Relaxed structures: P212121 BaGeO3(001) on R-3m KTbS2(10-14)

4 cells of BaGeO3(001) on 3 of KTbS2(10-14), with [100] along [3-2-1-1]; the film is strained by +4.2% and −4.0% in the plane and +0.5% along its normal. The learned potential PET-MAD placed the film on the substrate, for up to three pairs of terminations. DFT then relaxed up to 6 Å on each side of the interface, with the rest of the substrate held and the rest of the film rigid, and the same atoms of each slab alone.

The interface (24 Ba, 24 Ge, 21 K, 72 O, 42 S and 21 Tb atoms), relaxed in r2SCAN+rVV10:
204
Lattice="4.0382 8.6423 0 -8.0765 8.6423 0 0 0 51.2" pbc="T T F"
K -4.033 5.933 6.813
K 0.005 5.933 6.813
S -6.055 8.427 6.807
S -2.017 8.427 6.807
S 2.021 8.427 6.807
K -4.033 14.575 6.813
Tb 0 1.52 7.188
S -2.018 3.438 7.157
Tb -4.038 10.163 7.188
Tb 0 10.163 7.188
S -6.056 12.08 7.157
S -2.018 12.08 7.157
S 0 1.644 9.831
S -4.038 10.286 9.831
S 0 10.286 9.831
Tb -2.02 3.558 9.904
K -6.056 7.817 9.905
K -2.018 7.817 9.905
K 2.021 7.817 9.905
Tb -6.058 12.2 9.904
Tb -2.02 12.2 9.904
S -4.039 5.407 10.084
S -0.001 5.407 10.084
S -4.039 14.05 10.084
S -2.019 3.533 12.679
S -6.057 12.175 12.679
S -2.019 12.175 12.679
K 0 1.095 12.857
Tb -4.038 5.416 12.857
Tb 0 5.416 12.857
K -4.038 9.737 12.857
K 0 9.737 12.857
Tb -4.038 14.058 12.857
S -6.057 7.299 13.034
S -2.019 7.299 13.034
S 2.019 7.299 13.034
S -4.038 5.42 15.623
S 0 5.42 15.623
S -4.038 14.062 15.623
K -2.019 2.982 15.801
Tb -6.057 7.303 15.801
Tb -2.019 7.303 15.801
Tb 2.019 7.303 15.801
K -6.057 11.624 15.801
K -2.019 11.624 15.801
S 0 0.543 15.979
S -4.038 9.186 15.979
S 0 9.186 15.979
S -6.057 7.307 18.568
S -2.019 7.307 18.568
S 2.019 7.307 18.568
Tb 0 0.547 18.746
K -4.038 4.868 18.746
K 0 4.868 18.746
Tb -4.038 9.19 18.746
Tb 0 9.19 18.746
K -4.038 13.511 18.746
S -2.019 2.43 18.923
S -6.057 11.073 18.923
S -2.019 11.073 18.923
S -0.056 0.524 21.538
S -3.978 9.199 21.513
S -0.015 9.214 21.55
S -4.086 12.97 21.638
Tb -2.045 2.47 21.714
K -1.957 6.726 21.742
K -6.034 6.82 21.669
K 1.924 6.759 21.709
Tb -6.097 10.972 21.685
Tb -1.963 11.116 21.668
S 0.023 4.234 21.921
S -4.026 4.383 21.858
Tb -4.091 13.109 24.18
S -2.042 11.344 24.448
S -2.16 2.495 24.516
S -5.902 10.979 24.461
K -3.685 8.78 24.603
Tb 0.075 4.116 24.735
Tb -4.12 4.621 24.718
K 3.751 8.582 24.779
K -0.037 8.743 24.772
S -2.2 15.003 24.764
S 1.948 6.023 24.871
S -1.876 6.163 24.924
O -4.443 4.811 26.924
O 0.22 3.656 26.991
O 2.287 8.138 27.247
O -3.134 10.026 27.293
Ba -0.173 6.481 27.589
Ba -5.418 8.745 27.562
O -0.36 8.991 27.595
Ba 1.729 10.76 27.638
Ba -3.222 12.834 27.612
Ge -1.74 9.783 28.225
Ge 1.305 3.513 28.331
Ge -3.568 5.356 28.298
O -5.359 11.198 28.311
O -3.247 15.378 28.33
Ge 3.435 7.75 28.429
O -2.046 4.602 28.544
O -3.231 7.115 28.475
O 1.99 5.155 28.697
O 0.186 0.737 28.764
O -0.936 11.325 28.768
O -4.527 5.17 29.827
O 0.531 3.191 29.94
O -2.15 9.204 29.897
O 2.721 7.423 30.075
Ge -3.306 7.853 30.145
O -4.917 8.473 30.227
Ge -0.153 1.555 30.319
Ge 1.816 5.874 30.344
Ge -1.228 12.229 30.281
O 2.193 10.491 30.446
O -2.908 12.609 30.372
O 0.162 6.337 30.506
Ba -4.912 11.047 31.12
Ba -2.748 15.368 31.079
Ba -1.821 4.561 31.162
Ba 0.268 8.937 31.154
O -2.725 7.038 31.538
O -7.371 9.523 31.647
O -0.399 11.583 31.638
O -5.46 13.698 31.621
O -0.881 3.989 33.512
O 1.138 8.31 33.512
O -3.91 10.471 33.512
O -1.891 14.792 33.512
Ba -0.38 1.062 34.016
Ba 1.639 5.383 34.016
Ba -3.408 7.544 34.016
Ba -1.389 11.865 34.016
O -3.414 5.007 34.706
O -1.395 9.328 34.706
O -6.442 11.489 34.706
O -4.423 15.81 34.706
Ge -1.977 4.073 34.828
Ge 0.042 8.394 34.828
Ge -5.006 10.555 34.828
Ge -2.987 14.876 34.828
O -0.63 6.735 35.138
O -5.678 8.895 35.138
O 1.389 11.056 35.138
O -3.659 13.216 35.138
O -1.212 4.387 36.437
O 0.807 8.708 36.437
O -4.241 10.868 36.437
O -2.221 15.19 36.437
Ge -0.418 5.987 36.77
Ge -5.465 8.148 36.77
Ge 1.602 10.308 36.77
Ge -3.446 12.469 36.77
O -0.762 1.325 36.93
O 1.257 5.646 36.93
O -3.791 7.806 36.93
O -1.772 12.128 36.93
Ba 1.231 2.946 37.571
Ba -3.817 5.106 37.571
Ba 3.25 7.267 37.571
Ba -1.798 9.428 37.571
O -1.275 6.677 38.085
O -6.323 8.837 38.085
O 0.744 10.998 38.085
O -4.304 13.159 38.085
O 0.324 3.491 39.954
O -4.724 5.651 39.954
O 2.343 7.812 39.954
O -2.705 9.972 39.954
Ba -0.179 6.387 40.46
Ba -5.226 8.548 40.46
Ba 1.84 10.708 40.46
Ba -3.207 12.869 40.46
O -2.205 4.581 41.226
O -0.186 8.902 41.226
O -5.233 11.062 41.226
O -3.214 15.384 41.226
Ge 1.415 3.393 41.273
Ge -3.633 5.553 41.273
Ge 3.434 7.714 41.273
Ge -1.614 9.874 41.273
O 0.073 0.73 41.532
O 2.092 5.051 41.532
O -2.956 7.212 41.532
O -0.937 11.533 41.532
O 0.65 3.083 42.877
O -4.398 5.244 42.877
O 2.669 7.404 42.877
O -2.379 9.565 42.877
Ge -0.104 1.443 43.207
Ge 1.915 5.764 43.207
Ge -3.133 7.925 43.207
Ge -1.114 12.246 43.207
O 0.246 6.151 43.347
O -4.802 8.312 43.347
O 2.265 10.472 43.347
O -2.783 12.633 43.347
Ba -1.779 4.529 43.938
Ba 0.24 8.85 43.938
Ba -4.808 11.011 43.938
Ba -2.788 15.332 43.938
O -2.18 7.152 44.38
O -7.228 9.312 44.38
O -0.161 11.473 44.38
O -5.209 13.634 44.38

The strained slab of P212121 BaGeO3(001) alone (24 Ba, 24 Ge and 72 O atoms), relaxed in r2SCAN+rVV10:
120
Lattice="4.0382 8.6423 0 -8.0765 8.6423 0 0 0 30.24" pbc="T T F"
O 0.187 3.59 6.514
O -4.86 5.748 6.514
O 2.206 7.909 6.515
O -2.842 10.071 6.515
Ba -0.163 6.399 6.973
Ba -5.21 8.559 6.973
Ba 1.856 10.72 6.974
Ba -3.192 12.88 6.973
O -2.242 4.599 7.586
O -0.222 8.921 7.582
O -5.271 11.081 7.583
O -3.251 15.402 7.583
Ge 1.383 3.396 7.703
Ge -3.665 5.556 7.704
Ge 3.403 7.716 7.704
Ge -1.645 9.878 7.704
O 0.115 0.721 8.031
O 2.135 5.042 8.031
O -2.913 7.203 8.031
O -0.894 11.524 8.032
O 0.703 3.08 9.368
O -4.345 5.241 9.37
O 2.724 7.399 9.37
O -2.323 9.56 9.37
Ge -0.135 1.5 9.637
Ge 1.884 5.821 9.637
Ge -3.163 7.982 9.637
Ge -1.145 12.303 9.638
O 0.202 6.223 9.686
O -4.845 8.383 9.687
O 2.221 10.543 9.688
O -2.827 12.704 9.688
Ba -1.764 4.571 10.439
Ba 0.256 8.892 10.44
Ba -4.793 11.053 10.44
Ba -2.772 15.374 10.439
O -2.386 7.226 10.965
O -7.433 9.387 10.964
O -0.366 11.548 10.965
O -5.417 13.707 10.965
O -0.882 3.998 12.84
O 1.137 8.319 12.84
O -3.911 10.479 12.84
O -1.892 14.8 12.84
Ba -0.38 1.07 13.343
Ba 1.639 5.392 13.343
Ba -3.409 7.552 13.343
Ba -1.39 11.873 13.343
O -3.414 5.015 14.033
O -1.395 9.336 14.033
O -6.443 11.497 14.033
O -4.424 15.818 14.033
Ge -1.978 4.081 14.155
Ge 0.042 8.402 14.155
Ge -5.006 10.563 14.155
Ge -2.987 14.884 14.155
O -0.631 6.743 14.465
O -5.679 8.903 14.465
O 1.388 11.064 14.465
O -3.66 13.225 14.465
O -1.213 4.395 15.764
O 0.806 8.716 15.764
O -4.241 10.877 15.764
O -2.222 15.198 15.764
Ge -0.418 5.995 16.097
Ge -5.466 8.156 16.097
Ge 1.601 10.316 16.097
Ge -3.447 12.477 16.097
O -0.763 1.333 16.257
O 1.256 5.654 16.257
O -3.791 7.815 16.257
O -1.772 12.136 16.257
Ba 1.23 2.954 16.899
Ba -3.817 5.115 16.899
Ba 3.249 7.275 16.899
Ba -1.798 9.436 16.899
O -1.276 6.685 17.412
O -6.324 8.846 17.412
O 0.743 11.006 17.412
O -4.305 13.167 17.412
O 0.323 3.499 19.281
O -4.725 5.659 19.281
O 2.342 7.82 19.281
O -2.706 9.981 19.281
Ba -0.179 6.395 19.787
Ba -5.227 8.556 19.787
Ba 1.84 10.716 19.787
Ba -3.208 12.877 19.787
Ge 1.414 3.401 20.601
O -2.205 4.589 20.553
Ge -3.634 5.561 20.601
Ge 3.433 7.722 20.601
O -0.186 8.91 20.553
Ge -1.615 9.883 20.601
O -5.234 11.071 20.553
O -3.215 15.392 20.553
O 0.072 0.738 20.859
O 2.091 5.059 20.859
O -2.957 7.22 20.859
O -0.938 11.541 20.859
O 0.649 3.091 22.204
O -4.399 5.252 22.204
O 2.668 7.413 22.204
O -2.38 9.573 22.204
Ge -0.105 1.451 22.534
Ge 1.914 5.772 22.534
Ge -3.134 7.933 22.534
Ge -1.114 12.254 22.534
O 0.245 6.159 22.675
O -4.803 8.32 22.675
O 2.264 10.48 22.675
O -2.784 12.641 22.675
Ba -1.779 4.538 23.265
Ba 0.24 8.859 23.265
Ba -4.808 11.019 23.265
Ba -2.789 15.34 23.265
O -2.181 7.16 23.707
O -7.228 9.321 23.707
O -0.162 11.481 23.707
O -5.209 13.642 23.707
